Relaxed surfaces of Al4AgSi2Na2 (P4/nmm)

Miller indices refer to the conventional cell with roughly a = 4.1 Å, c = 20.9 Å. A slab's termination, or an adsorbate's site, needn't be the most stable one. Unless it was free, the lattice is the bulk crystal's, which may come from another functional.

A (001) slab (2 Ag, 8 Al, 4 Na and 4 Si atoms), relaxed in r2SCAN with the first 9 atoms held:
18
Lattice="4.1449 0 0 0 4.1449 0 0 0 33.6904" pbc="T T F"
Na 3.109 3.109 12.665
Na 1.036 1.036 14.678
Si 3.109 3.109 15.807
Al 3.109 1.036 17.345
Al 1.036 3.109 17.345
Ag 1.036 1.036 18.916
Al 3.109 1.036 20.479
Al 1.036 3.109 20.479
Ag 3.109 3.109 22.042
Na 1.036 1.036 7.448
Si 3.109 3.109 8.499
Al 3.109 1.036 10.029
Al 1.036 3.109 10.029
Si 1.036 1.036 11.543
Al 3.109 1.036 23.615
Al 1.036 3.109 23.615
Si 1.036 1.036 25.173
Na 3.109 3.109 26.223
